Relaxed structures from a DFT study of these cases:
- an O vacancy with added 2 H near the interface of orthorhombic Hf0.5Zr0.5O2(100) on amorphous SiO2
- an O vacancy near the interface of orthorhombic Hf0.5Zr0.5O2(100) on amorphous SiO2

They can include metastable forms and reference structures, such as a clean host or a free molecule. Learned potentials proposed many of the starting structures, and made any amorphous part.

A periodic cell (H2Hf25O173Si37Zr25, charge +3, net moment 1 μB), relaxed in r2SCAN:
262
Lattice="11.3069 0 0 0.0483 11.343 0 0 0 25.8547" pbc="T T T"
O 11.178 10.28 0.043
O 6.729 1.06 0.147
O 2.853 6.01 0.115
O 4.935 7.662 0.207
O 9.302 1.865 0.275
O 0.338 6.776 0.274
O 7.259 8.848 0.256
O 4.871 4.11 0.395
O 2.444 10.926 0.372
Zr 2.423 1.846 0.939
Zr 9.106 4.104 0.922
Hf 1.083 4.976 0.923
Hf 3.543 9.28 1.001
Zr 11.278 8.595 1.165
Hf 5.915 2.769 1.337
Zr 4.626 5.844 1.253
Zr 6.822 10.696 1.268
Hf 10.46 0.608 1.438
Hf 8.219 7.392 1.374
O 4.247 1.6 1.788
O 10.91 3.694 1.836
O 6.576 6.198 1.845
O 8.791 10.744 1.753
O 1.85 8.454 1.864
O 7.681 3.323 2.419
O 5.298 10.108 2.404
O 0.923 1.097 2.491
O 2.026 3.41 2.451
O 9.892 7.931 2.538
O 3.196 5.595 2.638
O 8.885 5.607 2.58
O 4.155 7.928 2.637
O 6.489 1.028 2.747
O 11.033 10.233 2.701
O 0.689 6.147 2.926
O 5.28 4.022 3.008
O 7.471 8.685 2.962
O 9.784 1.624 3.127
O 2.992 10.751 3.088
Zr 4.585 0.526 3.612
Zr 0.259 2.857 3.608
Zr 7.043 5.119 3.62
Zr 2.411 7.346 3.585
Zr 9.253 9.705 3.701
Hf 5.63 8.616 3.934
Hf 7.948 1.817 4.01
Hf 3.421 4.089 3.996
Hf 10.291 6.312 3.989
Hf 1.235 10.901 3.999
O 3.482 1.998 4.501
O 10.328 4.247 4.531
O 5.813 6.549 4.464
O 1.234 8.804 4.506
O 8.088 11.109 4.544
O 9.571 8.1 5.043
O 5.056 10.357 5.044
O 0.494 1.307 5.109
O 7.301 3.561 5.061
O 2.75 5.829 5.114
O 1.667 3.576 5.245
O 8.453 5.841 5.214
O 6.171 1.306 5.347
O 3.931 8.11 5.254
O 10.7 10.399 5.317
O 4.687 4.27 5.718
O 0.163 6.526 5.728
O 6.955 8.833 5.673
O 9.161 2.013 5.801
O 2.434 11.102 5.779
Zr 4.584 6.367 6.235
Zr 2.297 1.825 6.296
Zr 9.111 4.091 6.265
Zr 0.078 8.639 6.259
Zr 6.857 10.898 6.275
Hf 8.118 7.446 6.549
Hf 5.862 2.897 6.635
Hf 1.364 5.156 6.636
Hf 3.635 9.698 6.599
Hf 10.374 0.642 6.652
O 6.425 6.264 7.115
O 1.931 8.536 7.124
O 4.13 1.775 7.225
O 10.942 4 7.214
O 8.685 10.856 7.215
O 9.876 7.982 7.632
O 7.623 3.46 7.73
O 3.158 5.672 7.695
O 5.379 10.268 7.669
O 0.826 1.164 7.766
O 8.774 5.705 7.838
O 1.991 3.419 7.943
O 4.291 8.006 7.867
O 11.059 10.243 7.914
O 6.531 1.171 7.998
O 7.51 8.601 8.324
O 5.265 3.983 8.427
O 0.759 6.303 8.364
O 3.025 10.825 8.437
O 9.762 1.783 8.501
Zr 2.526 7.472 8.841
Zr 4.729 0.644 8.944
Zr 6.943 5.271 8.897
Zr 9.227 9.735 8.879
Zr 0.16 2.914 8.962
Hf 10.193 6.412 9.128
Hf 7.881 2.021 9.324
Hf 3.451 4.105 9.268
Hf 5.702 8.745 9.268
Hf 1.2 10.922 9.272
O 5.688 6.654 9.702
O 1.284 8.846 9.684
O 10.315 4.384 9.858
O 8.315 0.016 10.036
O 3.516 1.984 10.02
O 2.74 5.859 10.242
O 9.631 8.129 10.2
O 5.161 10.486 10.272
O 7.29 3.776 10.424
O 8.408 6.029 10.433
O 0.48 1.301 10.481
O 10.729 10.353 10.491
O 6.183 1.499 10.636
O 1.644 3.582 10.583
O 3.877 8.24 10.598
O 7.056 9.02 10.912
O 11.325 6.531 11.04
O 4.637 4.336 11.054
O 9.085 2.3 11.202
O 2.309 10.96 11.221
Zr 4.489 6.447 11.447
Zr 0.166 8.559 11.359
Hf 9.765 0.486 11.527
Zr 2.271 1.699 11.545
Zr 9.059 4.371 11.537
Hf 1.308 5.216 11.725
Zr 6.668 11.013 11.712
Hf 8.237 7.67 11.825
Hf 5.944 3.118 12.09
O 6.411 6.482 12.181
Hf 3.341 9.533 12.349
O 1.763 8.314 12.405
O 10.91 4.027 12.512
O 8.408 11.101 12.629
O 2.913 5.957 12.803
O 9.863 8.675 12.769
O 3.459 1.181 13.075
O 8.848 5.973 13.065
O 5.093 10.494 13.114
O 6.082 1.346 13.152
O 7.487 3.95 13.211
O 4.602 7.806 13.229
O 1.911 3.43 13.315
O 10.868 10.96 13.336
O 7.286 8.423 13.514
O 4.617 3.562 13.576
Si 6.116 7.358 13.591
Si 4.786 0.615 13.837
H 0.182 0.028 13.91
O 0.789 5.637 13.894
Si 0.325 3.849 13.984
Si 7.815 5.28 14.148
Si 10.219 9.561 14.08
O 2.651 9.958 14.217
Si 2.303 6.173 14.329
O 11.193 2.284 14.417
Si 3.25 3.586 14.383
O 6.519 6.159 14.648
O 0.216 8.916 14.754
O 3.008 4.994 15.168
O 2.351 7.505 15.184
Si 1.787 9.032 15.201
O 9.082 9.708 15.198
O 4.785 0.741 15.458
O 2.929 2.463 15.502
O 8.659 5.017 15.52
O 0.299 0.231 15.938
Si 11.057 1.745 15.946
H 11.177 4.745 16.008
O 9.505 1.712 16.377
Si 4.138 1.906 16.424
O 9.427 7.404 16.459
O 5.12 3.2 16.606
Si 9.111 9.007 16.676
O 1.688 9.563 16.746
Si 9.287 5.843 16.759
O 10.804 5.025 16.923
O 0.556 2.727 16.984
Si 0.459 10.518 17.205
O 7.552 3.034 17.401
O 10.371 9.696 17.431
O 7.695 9.172 17.45
Si 8.776 2.091 17.773
Si 6.102 3.564 17.841
O 3.666 1.457 17.909
Si 11.167 3.705 18.061
O 6.218 5.141 18.223
O 8.769 5.526 18.223
O 0.612 0.137 18.493
O 8.341 0.775 18.564
O 9.854 2.99 18.624
Si 7.048 8.902 18.944
O 5.614 2.7 19.11
Si 7.426 5.798 19.117
O 0.748 4.324 19.199
O 5.44 8.967 19.199
O 7.424 7.38 19.31
Si 4.274 1.833 19.392
O 1.254 6.869 19.612
O 0.715 9.408 19.877
O 7.726 9.976 19.938
Si 8.487 0.023 19.998
Si 0.314 10.951 20.003
O 4.685 0.48 20.14
Si 1.188 5.414 20.318
O 10.066 11.069 20.314
O 3.33 2.657 20.43
O 7.547 5.061 20.531
Si 1.538 8.199 20.508
O 3.101 8.585 20.465
Si 4.696 8.709 20.64
O 2.653 5.092 20.87
O 1.045 0.435 21.124
O 7.963 1.012 21.134
O 5.111 4.395 21.209
Si 3.601 3.929 21.439
O 5.278 7.379 21.358
O 0.187 5.47 21.592
Si 4.694 0.103 21.726
O 5.051 9.874 21.708
Si 6.6 4.608 21.772
O 0.911 7.947 21.985
O 7.189 3.236 22.343
O 3.286 0.39 22.406
Si 7.248 1.636 22.416
O 5.784 0.974 22.536
Si 1.717 0.648 22.569
Si 0.402 6.601 22.759
O 6.514 5.738 22.925
Si 5.495 6.999 22.92
O 3.385 3.714 23.035
O 1.427 2.136 23.14
O 4.09 6.692 23.639
O 10.364 6.709 23.639
O 6.197 8.217 23.748
O 1.216 10.929 23.675
O 8.113 1.34 23.763
O 1.603 6.253 23.77
Si 2.525 2.866 24.124
Si 2.804 6.95 24.618
O 3.328 1.755 24.968
O 2.642 8.478 25.134
Si 10.178 6.428 25.24
Si 5.886 8.687 25.24
Si 7.933 1.878 25.255
Si 1.13 11.106 25.262
O 1.866 3.59 25.479
O 10.68 4.783 25.514
O 7.441 3.385 25.615
O 5.205 10.109 25.622
O 0.593 1.232 25.8
O 8.631 5.887 25.81
O 9.675 7.976 25.828

A periodic cell (H2Hf25O173Si37Zr25, charge +3, net moment 1 μB), relaxed in r2SCAN:
262
Lattice="11.3069 0 0 0.0483 11.343 0 0 0 25.8547" pbc="T T T"
O 11.187 10.276 0.017
O 6.737 1.061 0.131
O 2.861 6.013 0.103
O 4.941 7.666 0.198
O 7.267 8.842 0.245
O 9.314 1.868 0.271
O 0.345 6.771 0.263
O 4.878 4.107 0.377
O 2.449 10.927 0.353
Zr 2.434 1.839 0.921
Zr 9.12 4.102 0.91
Hf 1.095 4.972 0.908
Hf 3.555 9.295 1.009
Zr 11.295 8.594 1.142
Zr 4.638 5.844 1.232
Zr 6.839 10.695 1.247
Hf 5.923 2.768 1.32
Hf 10.476 0.601 1.416
Hf 8.232 7.388 1.362
O 8.808 10.733 1.729
O 4.261 1.589 1.765
O 10.924 3.69 1.819
O 6.587 6.191 1.831
O 1.863 8.442 1.851
O 7.696 3.313 2.402
O 2.041 3.402 2.429
O 5.324 10.092 2.386
O 0.942 1.087 2.467
O 9.915 7.92 2.521
O 3.213 5.584 2.618
O 8.896 5.6 2.567
O 4.168 7.917 2.628
O 6.503 1.019 2.721
O 11.051 10.224 2.673
O 0.706 6.131 2.911
O 5.297 4.01 2.991
O 7.492 8.665 2.95
O 3.013 10.727 3.038
O 9.803 1.614 3.106
Zr 4.608 0.511 3.586
Zr 0.277 2.848 3.587
Zr 7.058 5.107 3.604
Zr 2.425 7.33 3.569
Zr 9.273 9.691 3.679
Hf 5.649 8.595 3.916
Hf 7.965 1.807 3.983
Hf 3.435 4.078 3.973
Hf 10.307 6.301 3.973
Hf 1.259 10.886 3.966
O 3.497 1.983 4.465
O 10.346 4.236 4.513
O 5.834 6.531 4.455
O 1.253 8.793 4.484
O 8.101 11.096 4.508
O 7.32 3.547 5.041
O 9.586 8.086 5.025
O 5.073 10.338 5.014
O 0.517 1.29 5.079
O 2.765 5.813 5.093
O 1.681 3.563 5.213
O 8.47 5.826 5.206
O 3.954 8.086 5.242
O 6.181 1.292 5.304
O 10.718 10.386 5.275
O 4.702 4.252 5.695
O 0.181 6.515 5.706
O 6.975 8.815 5.651
O 2.464 11.083 5.735
O 9.179 2 5.771
Zr 9.136 4.075 6.249
Zr 4.596 6.345 6.226
Zr 0.094 8.627 6.231
Zr 6.871 10.886 6.239
Zr 2.33 1.808 6.256
Hf 8.12 7.428 6.534
Hf 10.396 0.626 6.608
Hf 5.888 2.88 6.602
Hf 1.378 5.141 6.616
Hf 3.655 9.676 6.575
O 6.437 6.252 7.118
O 1.947 8.521 7.094
O 4.16 1.749 7.189
O 10.963 3.978 7.202
O 8.702 10.841 7.163
O 9.882 7.976 7.611
O 5.408 10.231 7.634
O 0.857 1.133 7.724
O 7.648 3.446 7.706
O 3.167 5.647 7.667
O 8.806 5.675 7.835
O 6.569 1.148 7.943
O 2.028 3.385 7.881
O 4.292 7.984 7.862
O 11.079 10.226 7.859
O 0.763 6.308 8.342
O 7.506 8.574 8.314
O 5.295 3.951 8.391
O 3.054 10.799 8.39
O 9.789 1.775 8.463
Zr 2.519 7.459 8.821
Zr 9.236 9.736 8.832
Zr 4.783 0.592 8.893
Zr 0.209 2.863 8.916
Zr 6.975 5.241 8.895
Hf 10.178 6.466 9.122
Hf 3.496 4.041 9.218
Hf 1.23 10.894 9.217
Hf 7.903 2.001 9.291
Hf 5.706 8.688 9.269
O 1.284 8.839 9.645
O 5.638 6.591 9.725
O 10.627 4.462 9.948
O 3.605 1.913 9.981
O 8.368 11.324 9.994
O 2.73 5.791 10.184
O 9.558 8.18 10.187
O 5.161 10.443 10.239
O 7.246 3.736 10.38
O 8.407 6.022 10.407
O 10.736 10.37 10.408
O 0.521 1.252 10.466
O 1.731 3.431 10.473
O 6.239 1.439 10.602
O 3.841 8.18 10.63
O 6.996 8.955 10.929
O 11.281 6.685 10.975
O 9.172 2.288 11.118
O 4.608 4.275 11.058
O 2.348 10.904 11.174
Hf 1.067 5.114 11.322
Zr 0.139 8.638 11.339
Zr 4.422 6.35 11.435
Hf 9.774 0.467 11.466
Zr 2.358 1.604 11.491
Zr 9.04 4.335 11.554
Zr 6.67 10.949 11.692
Hf 8.213 7.625 11.833
Hf 6.03 3.066 12.043
O 6.36 6.37 12.169
O 1.691 8.434 12.43
Hf 3.34 9.48 12.364
O 11.012 4.127 12.594
O 8.422 11.073 12.586
O 2.225 5.915 12.811
O 9.819 8.7 12.753
O 3.45 1.045 13.087
O 6.09 1.268 13.103
O 8.829 6.007 13.084
O 5.121 10.405 13.129
O 7.533 3.903 13.241
O 2.002 3.284 13.318
O 4.492 7.574 13.255
O 10.836 11.017 13.332
O 4.695 3.43 13.515
O 7.177 8.343 13.501
Si 6.057 7.221 13.586
Si 4.811 0.542 13.828
Si 0.508 3.713 13.91
H 0.254 11.339 13.895
Si 10.153 9.607 14.052
Si 7.854 5.242 14.164
Si 3.367 3.541 14.345
O 2.722 9.815 14.293
Si 2.137 6.002 14.437
O 11.137 2.443 14.584
O 6.524 6.066 14.664
O 0.157 8.996 14.745
O 0.748 5.063 14.822
O 3.298 5.036 14.978
O 2.081 7.367 15.232
Si 1.726 8.961 15.211
O 9.013 9.731 15.172
O 4.808 0.727 15.447
O 2.976 2.5 15.521
O 8.74 5.016 15.522
O 0.358 0.28 15.943
Si 11.082 1.773 16.066
H 0.116 5.117 16.193
Si 4.18 1.891 16.423
O 9.537 1.684 16.476
O 9.416 7.437 16.453
O 5.168 3.181 16.593
Si 9.073 9.038 16.653
Si 9.301 5.875 16.771
O 1.635 9.514 16.753
O 10.834 5.124 17.034
O 0.58 2.785 17.057
Si 0.446 10.522 17.19
O 7.583 3.078 17.417
O 7.664 9.193 17.441
O 10.325 9.757 17.394
Si 8.784 2.13 17.837
Si 6.117 3.577 17.842
O 3.697 1.451 17.905
Si 11.175 3.772 18.116
O 6.192 5.154 18.228
O 8.736 5.557 18.213
O 0.601 0.142 18.478
O 8.317 0.824 18.617
O 9.859 3.052 18.669
Si 7.029 8.922 18.939
O 5.634 2.706 19.106
Si 7.401 5.819 19.113
O 0.793 4.335 19.25
O 5.424 9.004 19.205
O 7.389 7.4 19.306
Si 4.293 1.841 19.391
O 1.301 6.889 19.629
O 0.706 9.414 19.858
O 7.732 9.978 19.933
Si 8.484 0.026 20.02
Si 0.312 10.96 19.992
O 4.708 0.496 20.149
Si 1.23 5.441 20.348
O 10.068 11.08 20.316
O 3.342 2.674 20.416
O 7.553 5.081 20.523
Si 1.545 8.231 20.519
O 3.1 8.649 20.501
Si 4.7 8.744 20.656
O 2.692 5.119 20.9
O 1.055 0.443 21.103
O 7.959 0.992 21.169
O 5.138 4.382 21.21
Si 3.625 3.932 21.442
O 5.27 7.399 21.354
O 0.207 5.497 21.6
Si 4.71 0.127 21.737
O 5.087 9.9 21.723
Si 6.622 4.617 21.771
O 0.902 7.982 21.988
O 7.231 3.253 22.343
O 3.289 0.395 22.395
Si 7.253 1.653 22.432
Si 1.721 0.656 22.551
O 5.775 1.023 22.553
Si 0.406 6.631 22.762
O 6.523 5.754 22.917
Si 5.499 7.01 22.913
O 3.408 3.708 23.034
O 1.434 2.145 23.121
O 4.098 6.698 23.636
O 10.363 6.72 23.633
O 6.203 8.226 23.738
O 1.218 10.934 23.652
O 8.129 1.342 23.764
O 1.61 6.28 23.764
Si 2.535 2.863 24.112
Si 2.814 6.965 24.616
O 3.332 1.744 24.95
O 2.651 8.491 25.132
Si 10.184 6.426 25.231
Si 5.891 8.69 25.232
Si 1.139 11.105 25.239
Si 7.945 1.881 25.253
O 1.879 3.587 25.465
O 10.69 4.78 25.497
O 7.451 3.388 25.604
O 5.216 10.114 25.612
O 0.6 1.23 25.778
O 8.641 5.883 25.798
O 9.683 7.975 25.817

A periodic cell (H2Hf25O173Si37Zr25, charge +4), relaxed in r2SCAN:
262
Lattice="11.3069 0 0 0.0483 11.343 0 0 0 25.8547" pbc="T T T"
O 11.183 10.286 0.019
O 6.735 1.068 0.13
O 2.855 6.018 0.104
O 4.94 7.67 0.19
O 7.264 8.845 0.247
O 9.31 1.873 0.273
O 0.336 6.771 0.268
O 4.871 4.106 0.388
O 2.447 10.93 0.352
Zr 2.439 1.843 0.911
Zr 9.117 4.105 0.905
Hf 1.089 4.969 0.889
Hf 3.551 9.289 0.983
Zr 11.291 8.6 1.136
Zr 4.636 5.852 1.222
Zr 6.835 10.7 1.237
Hf 5.928 2.77 1.32
Hf 10.476 0.607 1.412
Hf 8.232 7.393 1.36
O 8.805 10.737 1.734
O 4.263 1.592 1.769
O 10.922 3.699 1.824
O 6.585 6.194 1.834
O 1.86 8.45 1.853
O 7.698 3.322 2.406
O 2.044 3.412 2.431
O 5.326 10.105 2.388
O 0.939 1.096 2.471
O 9.915 7.927 2.522
O 3.229 5.596 2.628
O 8.898 5.607 2.575
O 4.171 7.929 2.62
O 6.509 1.027 2.723
O 11.052 10.23 2.675
O 0.711 6.138 2.926
O 5.301 4.002 3.008
O 7.492 8.667 2.957
O 9.804 1.62 3.112
O 3.012 10.74 3.056
Zr 4.608 0.519 3.58
Zr 0.279 2.855 3.579
Zr 7.056 5.113 3.599
Zr 2.425 7.338 3.556
Zr 9.269 9.7 3.669
Hf 5.646 8.605 3.907
Hf 7.968 1.813 3.98
Hf 3.436 4.084 3.97
Hf 10.309 6.308 3.971
Hf 1.256 10.896 3.963
O 3.495 1.988 4.478
O 10.349 4.242 4.526
O 5.83 6.539 4.461
O 1.251 8.798 4.492
O 8.101 11.103 4.517
O 7.324 3.554 5.049
O 9.589 8.095 5.029
O 5.072 10.345 5.018
O 0.517 1.3 5.087
O 2.764 5.822 5.102
O 1.678 3.573 5.222
O 8.466 5.836 5.212
O 3.948 8.097 5.238
O 6.179 1.299 5.312
O 10.713 10.397 5.279
O 4.702 4.26 5.708
O 0.17 6.517 5.735
O 6.972 8.822 5.658
O 9.18 2.008 5.786
O 2.453 11.087 5.752
Zr 9.136 4.084 6.241
Zr 4.593 6.355 6.211
Zr 0.095 8.638 6.221
Zr 6.872 10.889 6.234
Zr 2.327 1.815 6.251
Hf 8.127 7.44 6.526
Hf 10.398 0.63 6.605
Hf 5.893 2.886 6.594
Hf 1.382 5.145 6.616
Hf 3.654 9.682 6.567
O 6.437 6.262 7.123
O 1.946 8.512 7.105
O 4.156 1.771 7.203
O 10.954 3.988 7.233
O 8.7 10.855 7.177
O 9.888 7.985 7.618
O 5.4 10.246 7.636
O 0.849 1.146 7.742
O 7.65 3.452 7.714
O 3.173 5.653 7.679
O 8.8 5.688 7.847
O 2.027 3.39 7.887
O 4.301 7.993 7.865
O 11.08 10.234 7.867
O 6.565 1.156 7.954
O 7.511 8.591 8.324
O 5.315 3.959 8.412
O 0.776 6.276 8.397
O 3.047 10.799 8.403
O 9.787 1.775 8.501
Zr 2.529 7.475 8.818
Zr 9.24 9.75 8.836
Zr 4.765 0.606 8.885
Zr 0.208 2.866 8.916
Zr 6.958 5.263 8.873
Hf 10.183 6.482 9.11
Hf 3.498 4.048 9.209
Hf 1.223 10.898 9.226
Hf 7.896 2.001 9.279
Hf 5.71 8.716 9.262
O 5.67 6.618 9.732
O 1.266 8.828 9.655
O 8.317 0.003 10.012
O 3.597 1.928 9.994
O 10.57 4.454 9.993
O 2.768 5.812 10.198
O 9.558 8.181 10.187
O 5.178 10.469 10.24
O 7.349 3.761 10.405
O 8.447 6.002 10.416
O 10.731 10.378 10.429
O 0.524 1.265 10.479
O 1.721 3.465 10.471
O 6.238 1.482 10.605
O 3.864 8.198 10.632
O 4.642 4.288 11.048
O 11.236 6.654 11.022
O 6.998 8.964 10.95
O 9.175 2.326 11.186
O 2.338 10.908 11.177
Hf 1.141 5.167 11.335
Zr 4.459 6.372 11.435
Zr 0.131 8.635 11.353
Hf 9.771 0.484 11.487
Zr 2.35 1.615 11.501
Zr 9.082 4.375 11.528
Zr 6.671 10.973 11.692
Hf 8.206 7.638 11.839
Hf 6.016 3.06 12.043
O 6.398 6.358 12.167
O 1.709 8.407 12.398
Hf 3.336 9.5 12.358
O 11.025 4.168 12.576
O 8.422 11.076 12.593
O 2.266 5.911 12.832
O 9.812 8.689 12.761
O 3.453 1.024 13.079
O 6.081 1.268 13.103
O 8.867 5.93 13.05
O 5.136 10.393 13.127
O 7.584 3.862 13.198
O 2.002 3.288 13.31
O 4.525 7.542 13.266
O 10.841 10.999 13.329
O 4.689 3.425 13.505
O 7.218 8.29 13.539
Si 6.083 7.18 13.604
Si 4.81 0.526 13.835
Si 0.506 3.725 13.902
H 0.24 11.338 13.91
Si 10.157 9.595 14.063
Si 7.882 5.191 14.156
O 2.715 9.807 14.276
Si 3.367 3.528 14.354
Si 2.157 5.995 14.463
O 11.125 2.452 14.561
O 6.544 5.996 14.651
O 0.166 8.968 14.729
O 0.759 5.069 14.817
O 3.308 5.017 15
O 2.107 7.367 15.242
Si 1.731 8.957 15.214
O 9.017 9.727 15.174
O 4.805 0.71 15.449
O 2.97 2.472 15.508
O 8.776 4.992 15.505
O 0.341 0.281 15.928
Si 11.066 1.777 16.049
H 0.122 5.123 16.219
Si 4.173 1.874 16.428
O 9.407 7.426 16.437
O 9.521 1.689 16.454
O 5.154 3.17 16.585
Si 9.07 9.029 16.657
O 1.636 9.528 16.743
Si 9.303 5.866 16.769
O 0.568 2.787 17.037
O 10.837 5.129 17.047
Si 0.44 10.528 17.185
O 7.568 3.072 17.401
O 7.662 9.185 17.44
O 10.33 9.744 17.387
Si 8.77 2.124 17.824
Si 6.105 3.572 17.835
O 3.687 1.437 17.907
Si 11.169 3.759 18.119
O 6.179 5.149 18.218
O 8.719 5.545 18.199
O 0.594 0.148 18.47
O 8.309 0.815 18.602
O 9.847 3.042 18.656
Si 7.023 8.916 18.94
O 5.624 2.699 19.098
Si 7.388 5.812 19.107
O 5.419 8.998 19.201
O 0.786 4.312 19.256
O 7.385 7.392 19.301
Si 4.286 1.834 19.393
O 1.273 6.877 19.618
O 0.701 9.412 19.843
O 7.726 9.975 19.931
Si 8.478 0.024 20.011
Si 0.308 10.956 19.985
O 4.708 0.494 20.152
Si 1.216 5.432 20.345
O 10.063 11.079 20.302
O 3.332 2.672 20.41
O 7.544 5.069 20.513
Si 1.531 8.22 20.503
O 3.089 8.625 20.478
Si 4.686 8.733 20.647
O 2.682 5.121 20.894
O 1.053 0.435 21.098
O 7.959 0.996 21.158
O 5.129 4.383 21.199
O 5.264 7.391 21.347
Si 3.616 3.933 21.431
O 0.198 5.487 21.601
Si 4.705 0.117 21.738
O 5.057 9.886 21.722
Si 6.613 4.611 21.764
O 0.895 7.976 21.977
O 7.21 3.245 22.342
O 3.288 0.408 22.397
Si 7.251 1.645 22.426
Si 1.717 0.654 22.545
O 5.783 0.993 22.56
Si 0.398 6.629 22.754
O 6.517 5.747 22.911
Si 5.497 7.006 22.905
O 3.402 3.709 23.026
O 1.426 2.141 23.12
O 4.096 6.7 23.635
O 10.358 6.724 23.631
O 6.206 8.22 23.732
O 1.217 10.934 23.651
O 8.132 1.346 23.761
O 1.599 6.28 23.764
Si 2.53 2.863 24.1
Si 2.808 6.962 24.606
O 3.332 1.751 24.948
O 2.643 8.489 25.129
Si 7.944 1.886 25.246
Si 10.179 6.43 25.226
Si 5.895 8.69 25.221
Si 1.136 11.111 25.235
O 1.876 3.59 25.457
O 10.684 4.78 25.491
O 7.449 3.392 25.607
O 5.217 10.114 25.607
O 0.601 1.236 25.781
O 8.638 5.888 25.802
O 9.68 7.981 25.817
